Relaxed structures from a DFT study of these cases:
- an inhibitor layer of methanesulfonic acid (bound by MeSO3H → CH3SO3* + ½ H2) on bare W(110)
- a full inhibitor layer of methanesulfonic acid (bound by MeSO3H → CH3SO3* + ½ H2) on bare W(110)

They can include metastable forms and reference structures, such as a clean host or a free molecule. Learned potentials proposed many of the starting structures, and made any amorphous part.

A slab (C8H24O24S8W84), relaxed in r2SCAN+rVV10 with the first 42 atoms held:
148
Lattice="12.9382 0 0 -5.9863 11.47 0 0 0 25" pbc="T T F"
W 3.862 0.273 6
W 11.586 0.819 6
W 6.373 1.365 6
W 1.159 1.912 6
W 8.883 2.458 6
W 3.669 3.004 6
W -1.545 3.55 6
W 6.179 4.096 6
W 0.965 4.643 6
W 8.69 5.189 6
W 3.476 5.735 6
W -1.738 6.281 6
W 5.986 6.827 6
W 0.772 7.374 6
W 8.497 7.92 6
W 3.283 8.466 6
W -1.931 9.012 6
W 5.793 9.558 6
W 0.579 10.104 6
W -4.635 10.651 6
W 3.09 11.197 6
W 0 0 8.235
W 7.724 0.546 8.235
W 2.51 1.092 8.235
W 10.235 1.639 8.235
W 5.021 2.185 8.235
W -0.193 2.731 8.235
W 7.531 3.277 8.235
W 2.317 3.823 8.235
W 10.042 4.37 8.235
W 4.828 4.916 8.235
W -0.386 5.462 8.235
W 7.338 6.008 8.235
W 2.124 6.554 8.235
W -3.09 7.101 8.235
W 4.635 7.647 8.235
W -0.579 8.193 8.235
W 7.145 8.739 8.235
W 1.931 9.285 8.235
W -3.283 9.832 8.235
W 4.441 10.378 8.235
W -0.772 10.924 8.235
W 3.666 2.993 10.448
W 5.776 9.545 10.447
W 3.855 0.273 10.458
W 11.579 0.815 10.46
W 6.368 1.359 10.472
W 1.162 1.929 10.461
W 8.887 2.453 10.481
W -1.542 3.559 10.471
W 6.185 4.086 10.454
W 0.96 4.649 10.477
W 8.704 5.195 10.461
W 3.478 5.738 10.455
W -1.725 6.293 10.478
W 5.992 6.828 10.466
W 0.77 7.387 10.491
W 8.503 7.918 10.469
W 3.28 8.475 10.479
W -1.927 9.009 10.481
W 0.578 10.091 10.482
W -4.639 10.654 10.454
W 3.089 11.19 10.479
W 6.916 11.453 12.536
W 7.669 0.56 12.649
W 7.563 3.283 12.641
W 2.317 3.828 12.628
W 4.824 4.859 12.612
W 7.336 5.997 12.629
W 2.181 6.591 12.64
W 4.69 7.623 12.649
W 7.154 8.746 12.638
W -3.299 9.883 12.647
W -0.821 10.892 12.644
W 2.454 1.114 12.686
W 10.206 1.636 12.669
W 5.014 2.18 12.653
W -0.19 2.694 12.671
W 10.089 4.426 12.654
W -0.335 5.441 12.688
W -3.115 7.123 12.673
W 1.937 9.295 12.723
W 4.449 10.372 12.714
W -0.579 8.188 12.776
O 7.307 0.709 14.792
O 2.11 1.194 14.831
O 9.966 1.866 14.825
O 5.197 2.009 14.828
O -0.019 2.478 14.806
O 2.229 4.013 14.772
O 4.884 4.902 14.814
O 7.082 5.994 14.836
O 2.219 6.449 14.821
O 4.988 7.344 14.839
O -3.456 7.36 14.847
O 7.364 8.675 14.819
O -0.821 11.033 14.785
O 7.875 3.249 14.873
O 10.067 4.315 14.867
O 0.086 5.268 14.886
O -0.609 8.106 14.907
O 2.061 9.538 14.875
O -3.421 9.807 14.854
O 4.389 10.187 14.865
H 6.766 11.023 14.931
S 5.897 0.762 15.225
S 1.518 5.222 15.25
S 5.659 6.085 15.218
S 9.298 3.116 15.253
S -4.157 8.598 15.251
S 0.891 1.591 15.594
S 3.187 9.992 15.736
C -0.058 0.135 15.854
H 11.898 0.437 16.214
H 3.366 7.732 16.358
S -0.593 8.166 16.404
H -2.399 6.607 16.493
H -5.509 11.009 16.586
O 2.925 11.12 16.59
H -0.854 5.827 16.779
O 1.199 2.129 16.891
O 0.748 8.063 16.942
C 3.548 8.675 16.856
O -1.35 9.291 16.916
C 5.893 0.733 16.972
C 9.336 3.02 17.006
C 1.648 5.14 16.995
C 5.68 6.046 16.978
C -1.442 6.71 16.992
C -4.242 8.538 17.009
H 4.59 8.796 17.147
H 2.684 4.876 17.2
H 4.851 0.709 17.284
H 6.398 1.633 17.316
H 8.897 2.061 17.28
H 10.382 3.058 17.306
H 1.01 4.327 17.334
H 6.164 5.116 17.267
H 4.656 6.081 17.341
H 6.237 6.909 17.335
H 8.473 7.507 17.278
H 7.898 9.199 17.334
H 0.43 11.302 17.283
H 8.783 3.864 17.413
H 1.376 6.117 17.391
H -3.27 8.85 17.39
H 2.873 8.808 17.695
H -1.555 6.859 18.065
